Relaxed structures: Fm-3m ScS(100) on F-43m GaSb(110)

6 cells of ScS(100) on 3 of GaSb(110), with [011] along [1-1-2]; the film is strained by +1.7% and −4.2% in the plane and +0.5% along its normal. The learned potential PET-MAD placed the film on the substrate, for up to three pairs of terminations. DFT then relaxed up to 6 Å on each side of the interface, with the rest of the substrate held and the rest of the film rigid, and the same atoms of each slab alone.

The interface (33 Ga, 30 S, 33 Sb and 30 Sc atoms), relaxed in r2SCAN+rVV10:
126
Lattice="4.3202 6.1097 0 -8.6404 6.1097 0 0 0 50.4" pbc="T T F"
Sb -2.166 1.736 7.502
Sb -6.486 7.846 7.502
Sb -2.166 7.846 7.502
Ga -0.007 0.458 8.282
Ga -4.328 6.568 8.282
Ga -0.007 6.568 8.282
Ga -2.155 3.026 9.84
Ga -6.476 9.136 9.84
Ga -2.156 9.136 9.84
Sb -4.317 4.568 9.968
Sb 0.003 4.568 9.968
Sb -4.317 10.677 9.968
Ga 0.003 0.015 12.111
Sb -2.157 1.552 12.075
Ga -4.317 6.124 12.111
Ga 0.003 6.124 12.111
Sb -6.477 7.662 12.075
Sb -2.157 7.662 12.075
Ga -2.16 3.055 14.257
Ga 2.16 3.055 14.257
Sb -4.32 4.582 14.257
Sb 0 4.582 14.257
Ga -2.16 9.165 14.257
Sb -4.32 10.692 14.257
Ga 0 0 16.417
Sb -2.16 1.527 16.417
Ga -4.32 6.11 16.417
Ga 0 6.11 16.417
Sb -6.48 7.637 16.417
Sb -2.16 7.637 16.417
Ga -2.16 3.055 18.577
Ga 2.16 3.055 18.577
Sb -4.32 4.582 18.577
Sb 0 4.582 18.577
Ga -2.16 9.165 18.577
Sb -4.32 10.692 18.577
Ga 0 0 20.737
Sb -2.16 1.527 20.737
Ga -4.32 6.11 20.737
Ga 0 6.11 20.737
Sb -6.48 7.637 20.737
Sb -2.16 7.637 20.737
Ga -2.16 3.055 22.897
Ga 2.16 3.055 22.897
Sb -4.32 4.582 22.897
Sb 0 4.582 22.897
Ga -2.16 9.165 22.897
Sb -4.32 10.692 22.897
Ga -4.312 6.141 25.047
Ga -0.007 6.14 25.022
Sb 2.168 7.626 25.024
Sb -6.499 7.62 25.054
Sb -2.151 7.674 25.074
Ga -4.326 12.182 25.083
Ga -2.202 3.13 27.099
Sb 0.022 4.586 27.153
Ga -6.493 9.098 27.239
Ga -2.139 9.242 27.213
Sb -4.361 10.661 27.247
Sb -4.31 4.693 27.257
Sb -1.996 1.642 29.273
Ga -0.02 6.03 29.355
Sb -6.574 7.565 29.404
Sb -2.031 7.83 29.442
Ga -4.224 6.117 29.521
Ga -4.379 11.929 29.597
Sc -0.994 3.758 31.354
Sc 1.144 6.807 31.748
Sc -1.73 8.821 32.23
S -3.471 3.252 32.333
S 1.477 4.295 32.32
S -6.392 5.276 32.331
Sc -3.878 5.814 32.319
Sc -6.747 7.865 32.279
Sc -4.587 10.951 32.287
S -1.331 6.215 32.445
S -4.243 8.391 32.353
S -0.662 1.336 32.452
Sc -3.515 3.282 34.939
Sc 1.523 4.282 34.941
Sc -6.404 5.297 34.933
S -3.885 5.814 34.942
S 1.162 6.835 34.928
S -6.751 7.856 34.941
Sc -4.233 8.373 34.946
S -1.707 8.863 34.919
S -4.608 10.918 34.926
Sc -0.628 1.238 34.982
S -0.997 3.78 34.98
Sc -1.367 6.317 34.983
S -0.638 1.235 37.573
S -3.518 3.272 37.573
Sc -0.998 3.781 37.573
S 1.522 4.29 37.573
S -6.398 5.309 37.573
Sc -3.878 5.818 37.573
S -1.358 6.327 37.573
Sc 1.162 6.836 37.573
Sc -6.758 7.854 37.573
S -4.238 8.363 37.573
Sc -1.718 8.873 37.573
Sc -4.598 10.909 37.573
S -1.001 3.775 40.12
S -3.881 5.812 40.12
S 1.159 6.83 40.12
S -6.762 7.848 40.12
S -1.721 8.867 40.12
S -4.602 10.903 40.12
Sc -0.64 1.23 40.211
Sc -3.52 3.266 40.211
Sc 1.52 4.285 40.211
Sc -6.4 5.303 40.211
Sc -1.36 6.321 40.211
Sc -4.24 8.358 40.211
Sc -1.003 3.776 42.586
Sc -3.883 5.813 42.586
Sc 1.157 6.831 42.586
Sc -6.763 7.849 42.586
Sc -1.723 8.867 42.586
Sc -4.603 10.904 42.586
S -0.643 1.23 42.91
S -3.523 3.267 42.91
S 1.517 4.285 42.91
S -6.403 5.303 42.91
S -1.363 6.321 42.91
S -4.243 8.358 42.91

The strained slab of Fm-3m ScS(100) alone (30 S and 30 Sc atoms), relaxed in r2SCAN+rVV10:
60
Lattice="4.3202 6.1097 0 -8.6404 6.1097 0 0 0 24" pbc="T T F"
S -0.637 1.252 6.626
S -3.517 3.288 6.626
S 1.524 4.306 6.626
S -6.397 5.324 6.626
S -1.357 6.343 6.626
S -4.237 8.379 6.626
Sc -0.997 3.797 6.991
Sc -3.876 5.833 6.991
Sc 1.163 6.852 6.991
Sc -6.757 7.87 6.992
Sc -1.717 8.889 6.991
Sc -4.597 10.925 6.991
Sc -0.634 1.252 9.333
Sc -3.515 3.289 9.333
Sc 1.526 4.307 9.333
Sc -6.395 5.326 9.333
Sc -1.355 6.344 9.333
Sc -4.235 8.38 9.333
S -0.995 3.798 9.458
S -3.875 5.835 9.458
S 1.166 6.853 9.458
S -6.755 7.871 9.458
S -1.715 8.89 9.458
S -4.595 10.926 9.458
S -0.634 1.256 12.004
S -3.514 3.292 12.004
Sc -0.994 3.801 12.004
S 1.526 4.31 12.004
S -6.394 5.329 12.004
Sc -3.874 5.838 12.004
S -1.354 6.347 12.004
Sc 1.166 6.856 12.004
Sc -6.754 7.874 12.004
S -4.234 8.383 12.004
Sc -1.714 8.893 12.004
Sc -4.594 10.929 12.004
Sc -0.635 1.25 14.642
Sc -3.516 3.287 14.642
S -0.997 3.796 14.551
Sc 1.525 4.305 14.642
Sc -6.396 5.323 14.642
S -3.877 5.832 14.551
Sc -1.355 6.341 14.642
S 1.163 6.85 14.551
S -6.757 7.869 14.551
Sc -4.236 8.378 14.642
S -1.717 8.887 14.551
S -4.597 10.924 14.551
Sc -0.998 3.796 17.017
Sc -3.879 5.833 17.017
Sc 1.162 6.851 17.017
Sc -6.759 7.869 17.017
Sc -1.718 8.888 17.017
Sc -4.599 10.924 17.017
S -0.639 1.25 17.34
S -3.519 3.287 17.34
S 1.522 4.305 17.34
S -6.399 5.323 17.34
S -1.359 6.342 17.34
S -4.239 8.378 17.34
